Relaxed structures: Fm-3m LiBr(100) on R-3m NaErS2(10-14)

9 cells of LiBr(100) on 4 of NaErS2(10-14), with [01-1] along [4-40-1]; the film is strained by −2.5% and −4.1% in the plane and +2.6% along its normal. The learned potential PET-MAD placed the film on the substrate, for up to three pairs of terminations. DFT then relaxed up to 6 Å on each side of the interface, with the rest of the substrate held and the rest of the film rigid, and the same atoms of each slab alone.

The interface (63 Br, 28 Er, 63 Li, 28 Na and 56 S atoms), relaxed in r2SCAN+rVV10:
238
Lattice="7.828 7.9543 0 -7.828 7.9543 0 0 0 50.4" pbc="T T F"
S -5.868 6.401 6.595
S -1.954 6.401 6.595
S 1.96 6.401 6.595
S 5.874 6.401 6.595
Na -3.911 4.329 6.722
Na 0.003 4.329 6.722
Na 3.917 4.329 6.722
Na 0.003 12.283 6.722
S -1.956 2.152 6.802
S 1.958 2.152 6.802
S -1.956 10.106 6.802
S 1.958 10.106 6.802
Er 0.001 0.222 6.889
Er -3.913 8.177 6.889
Er 0.001 8.177 6.889
Er 3.915 8.177 6.889
S 0 0.381 9.535
Er -1.957 2.307 9.535
Er 1.957 2.307 9.535
Na -5.872 6.241 9.528
Na -1.958 6.241 9.528
Na 1.956 6.241 9.528
Na 5.87 6.241 9.528
S -3.914 8.335 9.535
S 0 8.335 9.535
S 3.914 8.335 9.535
Er -1.957 10.262 9.535
Er 1.957 10.262 9.535
S -3.915 4.182 9.627
S -0.001 4.182 9.627
S 3.913 4.182 9.627
S -0.001 12.136 9.627
S -1.957 2.354 12.303
S 1.957 2.354 12.303
S -1.957 10.308 12.303
S 1.957 10.308 12.303
Na 0 0.251 12.382
Er -3.914 4.228 12.382
Er 0 4.228 12.382
Er 3.914 4.228 12.382
Na -3.914 8.205 12.382
Na 0 8.205 12.382
Na 3.914 8.205 12.382
Er 0 12.182 12.382
S -5.871 6.102 12.461
S -1.957 6.102 12.461
S 1.957 6.102 12.461
S 5.871 6.102 12.461
S -3.914 4.28 15.092
S 0 4.28 15.092
S 3.914 4.28 15.092
S 0 12.234 15.092
Na -1.957 2.177 15.171
Na 1.957 2.177 15.171
Er -5.871 6.154 15.171
Er -1.957 6.154 15.171
Er 1.957 6.154 15.171
Er 5.871 6.154 15.171
Na -1.957 10.131 15.171
Na 1.957 10.131 15.171
S 0 0.073 15.25
S -3.914 8.028 15.25
S 0 8.028 15.25
S 3.914 8.028 15.25
S -5.871 6.206 17.881
S -1.957 6.206 17.881
S 1.957 6.206 17.881
S 5.871 6.206 17.881
Er 0 0.125 17.96
S -1.957 1.999 18.04
S 1.957 1.999 18.04
Na -3.914 4.103 17.96
Na 0 4.103 17.96
Na 3.914 4.103 17.96
Er -3.914 8.08 17.96
Er 0 8.08 17.96
Er 3.914 8.08 17.96
S -1.957 9.954 18.04
S 1.957 9.954 18.04
Na 0 12.057 17.96
S 0.005 0.178 20.672
S -3.919 8.132 20.671
S -0.002 8.125 20.676
S 3.917 8.119 20.686
Er -1.968 2.035 20.76
Er 1.96 2.017 20.753
S 0.013 3.937 20.786
Na -5.863 6.017 20.807
Na -1.988 6.034 20.785
Na 5.907 6.049 20.801
Na 1.947 6.062 20.781
Er -1.952 9.978 20.755
Er 1.96 9.995 20.775
S -3.917 11.913 20.804
S -0.011 11.869 20.839
S 3.914 11.858 20.829
Er -0.019 4.038 23.379
Er 3.917 4.032 23.388
S -2.011 10.084 23.434
S -1.912 2.13 23.454
S 1.969 2.161 23.454
Er -3.907 4.016 23.509
Na -7.787 7.944 23.541
Na -0.028 7.92 23.539
Na 3.922 7.934 23.549
S 1.95 10.062 23.48
Er 0.006 11.933 23.493
S -1.964 5.807 23.63
Na -3.922 7.916 23.624
S 1.946 13.728 23.655
S 1.948 5.82 23.821
S -1.926 13.781 23.772
Li -1.254 14.008 26.183
Li 1.712 6.012 26.283
Br 4.209 11.445 26.542
Br -0.798 11.399 26.598
Br -3.53 8.742 26.879
Br 6.818 8.686 26.937
Br 1.61 3.375 27.015
Br 1.685 8.682 27.003
Br 4.207 5.983 27.133
Li -3.567 6.099 27.13
Br -0.903 6.056 27.121
Li -6.177 8.707 27.244
Li -0.931 8.707 27.222
Li 1.691 11.432 27.194
Br 1.637 14.088 27.199
Li -1.02 3.397 27.257
Li 4.252 8.67 27.285
Li -3.536 11.322 27.334
Li 1.632 3.47 29.746
Li -0.893 6.059 29.74
Li 1.652 8.621 29.682
Li 6.882 8.62 29.738
Li 4.253 6.049 29.814
Br -0.957 8.762 29.847
Br 1.673 11.34 29.834
Li 1.602 14.034 29.751
Br -1.006 3.373 29.852
Br -3.547 6.047 29.865
Li -3.569 8.673 29.899
Br 4.265 8.747 29.864
Br -6.17 8.751 29.899
Br -3.535 11.321 29.879
Br 1.666 6.046 29.985
Li -0.921 11.424 30.046
Br -0.978 13.992 29.954
Li 4.247 11.387 30.097
Li -0.962 3.403 32.682
Br 1.648 3.403 32.682
Li -3.571 6.054 32.682
Br -0.962 6.054 32.682
Li 1.648 6.054 32.682
Br 4.257 6.054 32.682
Li -6.18 8.706 32.682
Br -3.571 8.706 32.682
Li -0.962 8.706 32.682
Br 1.648 8.706 32.682
Li 4.257 8.706 32.682
Br 6.866 8.706 32.682
Li -3.571 11.357 32.682
Br -0.962 11.357 32.682
Li 1.648 11.357 32.682
Br 4.257 11.357 32.682
Li -0.962 14.009 32.682
Br 1.648 14.009 32.682
Br -0.962 3.403 35.473
Li 1.648 3.403 35.473
Br -3.571 6.054 35.473
Li -0.962 6.054 35.473
Br 1.648 6.054 35.473
Li 4.257 6.054 35.473
Br -6.18 8.706 35.473
Li -3.571 8.706 35.473
Br -0.962 8.706 35.473
Li 1.648 8.706 35.473
Br 4.257 8.706 35.473
Li 6.866 8.706 35.473
Br -3.571 11.357 35.473
Li -0.962 11.357 35.473
Br 1.648 11.357 35.473
Li 4.257 11.357 35.473
Br -0.962 14.009 35.473
Li 1.648 14.009 35.473
Li -0.962 3.403 38.265
Br 1.648 3.403 38.265
Li -3.571 6.054 38.265
Br -0.962 6.054 38.265
Li 1.648 6.054 38.265
Br 4.257 6.054 38.265
Li -6.18 8.706 38.265
Br -3.571 8.706 38.265
Li -0.962 8.706 38.265
Br 1.648 8.706 38.265
Li 4.257 8.706 38.265
Br 6.866 8.706 38.265
Li -3.571 11.357 38.265
Br -0.962 11.357 38.265
Li 1.648 11.357 38.265
Br 4.257 11.357 38.265
Li -0.962 14.009 38.265
Br 1.648 14.009 38.265
Br -0.966 3.402 41
Br -3.575 6.053 41
Br 1.644 6.053 41
Br -6.184 8.705 41
Br -0.966 8.705 41
Br 4.253 8.705 41
Br -3.575 11.356 41
Br 1.644 11.356 41
Br -0.966 14.008 41
Li 1.645 3.406 41.12
Li -0.964 6.058 41.12
Li 4.254 6.058 41.12
Li -3.574 8.709 41.12
Li 1.645 8.709 41.12
Li 6.864 8.709 41.12
Li -0.964 11.36 41.12
Li 4.254 11.36 41.12
Li 1.645 14.012 41.12
Li -0.956 3.404 43.588
Li -3.565 6.055 43.588
Li 1.653 6.055 43.588
Li -6.175 8.707 43.588
Li -0.956 8.707 43.588
Li 4.263 8.707 43.588
Li -3.565 11.358 43.588
Li 1.653 11.358 43.588
Li -0.956 14.009 43.588
Br 1.655 3.4 43.847
Br -0.954 6.052 43.847
Br 4.264 6.052 43.847
Br -3.564 8.703 43.847
Br 1.655 8.703 43.847
Br 6.874 8.703 43.847
Br -0.954 11.354 43.847
Br 4.264 11.355 43.847
Br 1.655 14.006 43.847

The strained slab of Fm-3m LiBr(100) alone (63 Br and 63 Li atoms), relaxed in r2SCAN+rVV10:
126
Lattice="7.828 7.9543 0 -7.828 7.9543 0 0 0 30.24" pbc="T T F"
Br 1.64 3.39 6.74
Br -0.968 6.043 6.741
Br 4.249 6.043 6.743
Br -3.577 8.694 6.744
Br 1.64 8.695 6.741
Br 6.858 8.695 6.742
Br -0.97 11.346 6.74
Br 4.249 11.348 6.742
Br 1.638 13.998 6.741
Li -0.971 3.399 7.008
Li 1.646 6.048 7.008
Li -3.583 6.051 7.012
Li -6.183 8.703 7.007
Li -0.971 8.699 7.009
Li 4.245 8.705 7.009
Li -3.578 11.354 7.008
Li 1.639 11.354 7.011
Li -0.978 14.008 7.008
Li 1.641 3.396 9.469
Li -0.968 6.048 9.459
Li 4.251 6.047 9.489
Li -3.577 8.699 9.482
Li 1.64 8.699 9.465
Li 6.86 8.7 9.461
Li -0.969 11.351 9.464
Li 4.251 11.35 9.479
Li 1.641 14.003 9.464
Br -0.967 3.393 9.596
Br -3.576 6.044 9.597
Br 1.643 6.044 9.596
Br -6.186 8.695 9.595
Br -0.968 8.695 9.594
Br 4.251 8.695 9.594
Br -3.578 11.346 9.596
Br 1.642 11.347 9.595
Br -0.966 13.997 9.596
Li -0.971 3.393 12.335
Br 1.639 3.393 12.335
Li -3.58 6.045 12.335
Br -0.971 6.045 12.335
Li 1.639 6.045 12.335
Br 4.248 6.045 12.335
Li -6.189 8.696 12.335
Br -3.58 8.696 12.335
Li -0.971 8.696 12.335
Br 1.639 8.696 12.335
Li 4.248 8.696 12.335
Br 6.857 8.696 12.335
Li -3.58 11.348 12.335
Br -0.971 11.348 12.335
Li 1.639 11.348 12.335
Br 4.248 11.348 12.335
Li -0.97 13.999 12.335
Br 1.639 13.999 12.335
Br -0.971 3.393 15.127
Li 1.639 3.393 15.127
Br -3.58 6.045 15.127
Li -0.971 6.045 15.127
Br 1.639 6.045 15.127
Li 4.248 6.045 15.127
Br -6.189 8.696 15.127
Li -3.58 8.696 15.127
Br -0.971 8.696 15.127
Li 1.639 8.696 15.127
Br 4.248 8.696 15.127
Li 6.857 8.696 15.127
Br -3.58 11.348 15.127
Li -0.971 11.348 15.127
Br 1.639 11.348 15.127
Li 4.248 11.348 15.127
Br -0.97 13.999 15.127
Li 1.639 13.999 15.127
Li -0.971 3.393 17.918
Br 1.639 3.393 17.918
Li -3.58 6.045 17.918
Br -0.971 6.045 17.918
Li 1.639 6.045 17.918
Br 4.248 6.045 17.918
Li -6.189 8.696 17.918
Br -3.58 8.696 17.918
Li -0.971 8.696 17.918
Br 1.639 8.696 17.918
Li 4.248 8.696 17.918
Br 6.857 8.696 17.918
Li -3.58 11.348 17.918
Br -0.971 11.348 17.918
Li 1.639 11.348 17.918
Br 4.248 11.348 17.918
Li -0.97 13.999 17.918
Br 1.639 13.999 17.918
Br -0.974 3.392 20.654
Br -3.584 6.043 20.654
Br 1.635 6.043 20.654
Br -6.193 8.695 20.654
Br -0.974 8.695 20.654
Br 4.244 8.695 20.654
Br -3.584 11.346 20.654
Br 1.635 11.346 20.654
Br -0.974 13.998 20.654
Li 1.636 3.396 20.773
Li -0.973 6.048 20.773
Li 4.245 6.048 20.773
Li -3.583 8.699 20.773
Li 1.636 8.699 20.773
Li 6.855 8.699 20.773
Li -0.973 11.351 20.773
Li 4.245 11.351 20.773
Li 1.636 14.002 20.773
Li -0.965 3.394 23.242
Li -3.574 6.045 23.242
Li 1.645 6.045 23.242
Li -6.183 8.697 23.242
Li -0.965 8.697 23.242
Li 4.254 8.697 23.242
Li -3.574 11.348 23.242
Li 1.645 11.348 23.242
Li -0.965 14 23.242
Br 1.646 3.39 23.5
Br -0.963 6.042 23.5
Br 4.256 6.042 23.5
Br -3.573 8.693 23.5
Br 1.646 8.693 23.5
Br 6.865 8.693 23.5
Br -0.963 11.345 23.5
Br 4.256 11.345 23.5
Br 1.646 13.996 23.5
